Relaxed structures: GaN/In0.0625Al0.4375Ga0.5N on GaN(0001)

Each layer is strained to the substrate's lattice, and an alloy is one quasirandom cell.

A superlattice of the two layers (Al11Ga36InN48), relaxed in r2SCAN:
96
Lattice="6.364 0 0 -3.182 5.5114 0 0 0 30.8974" pbc="T T T"
N -0.006 1.834 0.592
N -1.6 4.588 0.61
N 3.181 1.841 0.66
N 1.594 4.591 0.66
Ga 1.58 0.915 1.265
Ga 4.779 0.922 1.279
Ga -0.009 3.666 1.265
Ga 3.186 3.676 1.29
N 1.586 0.917 3.226
N 4.774 0.919 3.235
N -0.004 3.671 3.226
N 3.182 3.675 3.242
Ga -0.001 1.837 3.872
Ga 3.179 1.834 3.867
Ga -1.591 4.593 3.871
Ga 1.587 4.592 3.867
N 0 1.837 5.83
N 3.181 1.836 5.827
N -1.59 4.593 5.83
N 1.589 4.592 5.827
Ga 1.591 0.918 6.469
Ga 4.772 0.918 6.466
Ga 0 3.674 6.469
Ga 3.181 3.674 6.464
N 1.591 0.919 8.427
N 4.773 0.919 8.425
N 0 3.675 8.427
N 3.183 3.675 8.424
Ga 0 1.837 9.063
Ga 3.182 1.838 9.062
Ga -1.591 4.593 9.064
Ga 1.592 4.593 9.062
N 0.001 1.838 11.023
N 3.183 1.838 11.02
N -1.59 4.594 11.023
N 1.592 4.593 11.02
Ga 1.594 0.92 11.66
Ga 4.772 0.918 11.657
Ga 0.003 3.676 11.66
Ga 3.182 3.674 11.659
N 1.594 0.921 13.621
N 4.772 0.918 13.615
N 0.004 3.676 13.621
N 3.181 3.674 13.616
Ga 0 1.837 14.249
Ga 3.185 1.839 14.265
Ga -1.591 4.593 14.254
Ga 1.594 4.595 14.265
N -0.035 1.817 16.203
N 3.215 1.855 16.234
N -1.623 4.574 16.206
N 1.623 4.612 16.234
Ga 1.585 0.919 16.829
Al 4.776 0.92 16.817
Ga -0.003 3.669 16.829
Al 3.184 3.675 16.81
N 4.814 0.942 18.713
N 3.22 3.696 18.698
N 1.555 0.901 18.79
N -0.034 3.652 18.79
Ga 3.189 1.847 19.343
Al -1.598 4.589 19.349
Ga 1.604 4.594 19.343
Al -0.003 1.835 19.372
N -1.603 4.586 21.241
N -0.002 1.836 21.284
N 3.185 1.85 21.288
N 1.604 4.589 21.288
Ga 1.607 0.904 21.905
Ga 4.758 0.91 21.921
Ga -0.004 3.695 21.905
Ga 3.187 3.677 21.95
N 1.723 0.845 23.853
N 4.646 0.845 23.86
N 3.182 3.674 23.934
N 0.002 3.825 23.854
In 0.004 1.839 24.508
Al 3.185 1.826 24.503
Al -1.581 4.598 24.491
Al 1.583 4.601 24.503
N 3.217 1.852 26.425
N -1.622 4.575 26.395
N 1.622 4.615 26.425
N -0.033 1.818 26.62
Al 3.184 3.675 27.03
Ga 1.61 0.903 27.094
Al 4.755 0.908 27.085
Ga -0.004 3.699 27.094
N 3.218 3.695 28.938
N 1.565 0.89 29.047
N 4.79 0.928 28.974
N -0.038 3.666 29.047
Al -0.009 1.832 29.585
Ga 3.184 1.844 29.61
Al -1.6 4.588 29.615
Ga 1.598 4.591 29.61
